Relaxed structures: RbCuMnTe2

In RbCuMnTe2, a fraction x of the Te atoms was replaced by S. Every composition used one cell of 10 atoms with 4 of these sites, and the atoms and the lattice relaxed.

RbCuMnTe2 (F222), spin-polarized, relaxed in HSE06 (VASP):
{"group": "F222", "cell": {"a": 6.236, "b": 6.238, "c": 15.447}, "sites": [["Cu", "4c", 0.25, 0.25, 0.25], ["Mn", "4d", 0.25, 0.25, 0.75], ["Rb", "4a", 0, 0, 0], ["Te", "8g", 0, 0, 0.3557]]}

RbCuMnTe2 (F222), spin-polarized, relaxed in PBEsol (VASP):
{"group": "F222", "cell": {"a": 6.042, "b": 6.043, "c": 15.109}, "sites": [["Cu", "4d", 0.25, 0.25, 0.75], ["Mn", "4c", 0.25, 0.25, 0.25], ["Rb", "4a", 0, 0, 0], ["Te", "8g", 0, 0, 0.3569]]}

RbCuMnTe2 (F222), spin-polarized, relaxed in r2SCAN (VASP):
{"group": "F222", "cell": {"a": 6.171, "b": 6.174, "c": 15.387}, "sites": [["Cu", "4d", 0.25, 0.25, 0.75], ["Mn", "4c", 0.25, 0.25, 0.25], ["Rb", "4a", 0, 0, 0], ["Te", "8g", 0, 0, 0.3556]]}

Rb2Cu2Mn2Te3S (C2), spin-polarized, not the ground state, relaxed in PBEsol (VASP):
{"group": "C2", "cell": {"a": 5.932, "b": 14.8, "c": 5.941, "beta": 90.19}, "sites": [["Cu", "4c", 0.2376, 0.2546, 0.2373], ["Mn", "4c", 0.2359, 0.2561, 0.7651], ["Rb", "2a", 0, 0.994, 0], ["Rb", "2b", 0, 0.4955, 0.5], ["S", "2a", 0, 0.3445, 0], ["Te", "2a", 0, 0.6426, 0], ["Te", "2b", 0, 0.1439, 0.5], ["Te", "2b", 0, 0.8581, 0.5]]}

Rb2Cu2Mn2Te3S (C2), spin-polarized, not the ground state, relaxed in r2SCAN (VASP):
{"group": "C2", "cell": {"a": 6.051, "b": 15.064, "c": 6.059, "beta": 90.04}, "sites": [["Cu", "4c", 0.2376, 0.7457, 0.7621], ["Mn", "4c", 0.2373, 0.7446, 0.2359], ["Rb", "2a", 0, 0.0052, 0], ["Rb", "2b", 0, 0.5036, 0.5], ["S", "2a", 0, 0.6573, 0], ["Te", "2a", 0, 0.3564, 0], ["Te", "2b", 0, 0.1421, 0.5], ["Te", "2b", 0, 0.8547, 0.5]]}

RbCuMnTeS (C2221), spin-polarized, not the ground state, relaxed in PBEsol (VASP):
{"group": "C222_1", "cell": {"a": 5.962, "b": 14.481, "c": 5.709}, "sites": [["Cu", "4a", 0.2301, 0.5, 0], ["Mn", "4a", 0.2262, 0.5, 0.5], ["Rb", "4b", 0, 0.2551, 0.75], ["S", "4b", 0, 0.4076, 0.25], ["Te", "4b", 0, 0.1099, 0.25]]}

RbCuMnTeS (C2221), spin-polarized, not the ground state, relaxed in r2SCAN (VASP):
{"group": "C222_1", "cell": {"a": 6.049, "b": 14.731, "c": 5.839}, "sites": [["Cu", "4a", 0.2316, 0.5, 0], ["Mn", "4a", 0.2281, 0.5, 0.5], ["Rb", "4b", 0, 0.2537, 0.75], ["S", "4b", 0, 0.4093, 0.25], ["Te", "4b", 0, 0.1098, 0.25]]}

Rb2Cu2Mn2TeS3 (C2), spin-polarized, not the ground state, relaxed in PBEsol (VASP):
{"group": "C2", "cell": {"a": 5.655, "b": 14.107, "c": 5.672, "beta": 90.16}, "sites": [["Cu", "4c", 0.2446, 0.7436, 0.7443], ["Mn", "4c", 0.2418, 0.7429, 0.2589], ["Rb", "2a", 0, 0.0139, 0], ["Rb", "2b", 0, 0.5104, 0.5], ["S", "2a", 0, 0.6506, 0], ["S", "2b", 0, 0.1492, 0.5], ["S", "2b", 0, 0.8405, 0.5], ["Te", "2a", 0, 0.3625, 0]]}

Rb2Cu2Mn2TeS3 (C2), spin-polarized, not the ground state, relaxed in r2SCAN (VASP):
{"group": "C2", "cell": {"a": 5.763, "b": 14.332, "c": 5.777, "beta": 90.46}, "sites": [["Cu", "4c", 0.2448, 0.744, 0.7454], ["Mn", "4c", 0.2421, 0.7436, 0.2585], ["Rb", "2a", 0, 0.0131, 0], ["Rb", "2b", 0, 0.51, 0.5], ["S", "2a", 0, 0.6512, 0], ["S", "2b", 0, 0.1497, 0.5], ["S", "2b", 0, 0.839, 0.5], ["Te", "2a", 0, 0.3617, 0]]}

RbCuMnS2 (I-4m2), spin-polarized, relaxed in HSE06 (VASP):
{"group": "I-4m2", "cell": {"a": 4.027, "c": 13.791}, "sites": [["Cu", "2c", 0, 0.5, 0.25], ["Mn", "2d", 0, 0.5, 0.75], ["Rb", "2a", 0, 0, 0], ["S", "4e", 0, 0, 0.3499]]}

RbCuMnS2 (I-4m2), spin-polarized, relaxed in PBEsol (VASP):
{"group": "I-4m2", "cell": {"a": 3.916, "c": 13.486}, "sites": [["Cu", "2c", 0, 0.5, 0.25], ["Mn", "2d", 0, 0.5, 0.75], ["Rb", "2a", 0, 0, 0], ["S", "4e", 0, 0, 0.351]]}

RbCuMnS2 (started in I-4m2), spin-polarized, relaxed in r2SCAN (VASP):
{"group": "F222", "cell": {"a": 5.632, "b": 5.636, "c": 13.711}, "sites": [["Cu", "4c", 0.25, 0.25, 0.25], ["Mn", "4d", 0.25, 0.25, 0.75], ["Rb", "4a", 0, 0, 0], ["S", "8g", 0, 0, 0.3502]]}
